Relaxed structures: P63/mmc Nd(0001) on Fm-3m CaF2(111)

7 cells of Nd(0001) on 7 of CaF2(111), with [5-1-40] along [2-31]; the film is strained by +4.0% and +4.0% in the plane and −4.1% along its normal. The learned potential PET-MAD placed the film on the substrate, for up to three pairs of terminations. DFT then relaxed up to 6 Å on each side of the interface, with the rest of the substrate held and the rest of the film rigid, and the same atoms of each slab alone.

The interface (Ca42F84Nd28), relaxed in r2SCAN+rVV10:
154
Lattice="-1.9187 9.9698 0 -7.6747 -6.6465 0 0 0 43.2" pbc="T T F"
F -5.752 -3.321 7.379
F -7.67 0.002 7.379
F -3.833 0.002 7.379
F -9.589 3.325 7.379
F -5.752 3.325 7.379
F -1.914 3.325 7.379
F -3.833 6.649 7.379
Ca -7.673 -2.217 8.188
Ca -3.835 -2.217 8.188
Ca -5.754 1.106 8.188
Ca -1.917 1.106 8.188
Ca -7.673 4.429 8.188
Ca -3.835 4.429 8.188
Ca -1.917 7.753 8.188
F -7.67 -4.431 8.978
F -5.752 -1.108 8.978
F -1.914 -1.108 8.978
F -7.67 2.216 8.978
F -3.833 2.216 8.978
F -5.752 5.539 8.978
F -1.914 5.539 8.978
F -7.674 -2.216 10.52
F -3.837 -2.216 10.52
F -5.756 1.107 10.52
F -1.918 1.107 10.52
F -7.674 4.431 10.52
F -3.837 4.43 10.52
F -1.918 7.754 10.52
Ca -7.678 -4.432 11.304
Ca -5.76 -1.108 11.304
Ca -1.922 -1.108 11.304
Ca -7.678 2.215 11.304
Ca -3.841 2.215 11.304
Ca -5.76 5.538 11.304
Ca -1.922 5.538 11.304
F -5.756 -3.325 12.093
F -7.675 -0.002 12.093
F -3.837 -0.002 12.093
F -5.756 3.322 12.093
F -1.919 3.322 12.093
F -3.837 6.645 12.093
F -1.919 9.968 12.093
F -7.675 -4.431 13.664
F -5.756 -1.108 13.664
F -1.919 -1.108 13.664
F -7.675 2.216 13.664
F -3.837 2.216 13.664
F -5.756 5.539 13.664
F -1.919 5.539 13.664
Ca -5.756 -3.323 14.447
Ca -7.675 0 14.447
Ca -3.837 0 14.447
Ca 0 0 14.447
Ca -5.756 3.323 14.447
Ca -1.919 3.323 14.447
Ca -3.837 6.646 14.447
F -7.675 -2.216 15.23
F -3.837 -2.216 15.23
F -5.756 1.108 15.23
F -1.919 1.108 15.23
F -7.675 4.431 15.23
F -3.837 4.431 15.23
F -1.919 7.754 15.23
F -5.756 -3.323 16.797
F -7.675 0 16.797
F -3.837 0 16.797
F 0 0 16.797
F -5.756 3.323 16.797
F -1.919 3.323 16.797
F -3.837 6.646 16.797
Ca -7.675 -2.216 17.58
Ca -3.837 -2.216 17.58
Ca -5.756 1.108 17.58
Ca -1.919 1.108 17.58
Ca -7.675 4.431 17.58
Ca -3.837 4.431 17.58
Ca -1.919 7.754 17.58
F -7.675 -4.431 18.364
F -5.756 -1.108 18.364
F -1.919 -1.108 18.364
F -7.675 2.216 18.364
F -3.837 2.216 18.364
F -5.756 5.539 18.364
F -1.919 5.539 18.364
F -7.677 -2.216 19.928
F -3.841 -2.215 19.927
F -5.759 1.11 19.926
F -1.922 1.107 19.927
F -7.676 4.433 19.928
F -3.838 4.432 19.927
F -1.922 7.755 19.926
Ca -7.679 -4.433 20.702
Ca -5.761 -1.105 20.703
Ca -1.924 -1.108 20.708
Ca -7.676 2.218 20.707
Ca -3.841 2.216 20.709
Ca -5.754 5.54 20.707
Ca -1.923 5.54 20.709
F -5.759 -3.324 21.49
F -7.682 0.006 21.487
F -3.846 0.001 21.489
F -0.005 -0.003 21.489
F -5.756 3.327 21.489
F -1.922 3.32 21.488
F -3.839 6.649 21.492
F -7.68 -4.439 23.04
F -5.773 -1.099 23.038
F -1.937 -1.104 23.048
F -7.67 2.229 23.044
F -5.753 5.54 23.047
F -1.918 5.531 23.047
F -3.845 2.214 23.055
Ca -5.763 -3.324 23.816
Ca -7.69 -0.006 23.83
Ca -3.862 -0.006 23.835
Ca -9.592 3.323 23.829
Ca -5.758 3.339 23.84
Ca -1.913 3.313 23.831
Ca -3.851 6.663 23.848
F -7.652 -2.238 24.633
F -3.894 -2.22 24.626
F -5.785 1.122 24.631
F -1.932 1.088 24.62
F -3.811 4.44 24.62
F -7.673 4.464 24.638
F -1.916 7.763 24.589
Nd -1.999 0.951 27.049
Nd -3.651 4.477 27.047
Nd -7.701 -2.237 27.119
Nd -3.856 -2.215 27.13
Nd -5.898 1.25 27.063
Nd -7.67 4.42 27.128
Nd -1.924 7.777 27.051
Nd -5.72 -3.334 30.093
Nd -2.101 -1.81 30.099
Nd -5.05 0.283 30.099
Nd -1.464 2.12 30.069
Nd -4.837 4.27 30.1
Nd -1.117 5.725 30.1
Nd -8.151 2.774 30.154
Nd -7.205 -5.041 33.019
Nd -6.657 -1.243 33.019
Nd -3.094 0.181 33.019
Nd -6.109 2.555 33.019
Nd -2.546 3.979 33.019
Nd -5.561 6.353 33.019
Nd -1.997 7.777 33.019
Nd -8.029 -2.986 35.721
Nd -4.466 -1.562 35.721
Nd -0.903 -0.138 35.721
Nd -7.481 0.812 35.721
Nd -3.918 2.236 35.721
Nd -6.933 4.61 35.721
Nd -3.37 6.034 35.721

The strained slab of P63/mmc Nd(0001) alone (Nd28), relaxed in r2SCAN+rVV10:
28
Lattice="-1.9187 9.9698 0 -7.6747 -6.6465 0 0 0 21.6" pbc="T T F"
Nd -7.069 -5.042 6.628
Nd -6.521 -1.244 6.628
Nd -2.957 0.18 6.628
Nd -5.972 2.554 6.628
Nd -2.409 3.978 6.628
Nd -5.424 6.352 6.628
Nd -1.861 7.776 6.628
Nd -5.688 -3.273 9.394
Nd -8.703 -0.9 9.394
Nd -5.14 0.524 9.394
Nd -1.577 1.949 9.394
Nd -8.155 2.898 9.394
Nd -4.592 4.322 9.394
Nd -4.044 8.12 9.394
Nd -7.072 -5.029 12.355
Nd -6.523 -1.231 12.355
Nd -2.96 0.194 12.355
Nd -5.975 2.567 12.355
Nd -2.412 3.992 12.355
Nd -5.427 6.365 12.355
Nd -1.864 7.79 12.355
Nd -7.896 -2.974 15.058
Nd -4.332 -1.55 15.058
Nd -0.769 -0.126 15.058
Nd -7.348 0.824 15.058
Nd -3.784 2.248 15.058
Nd -6.799 4.622 15.058
Nd -3.236 6.046 15.058
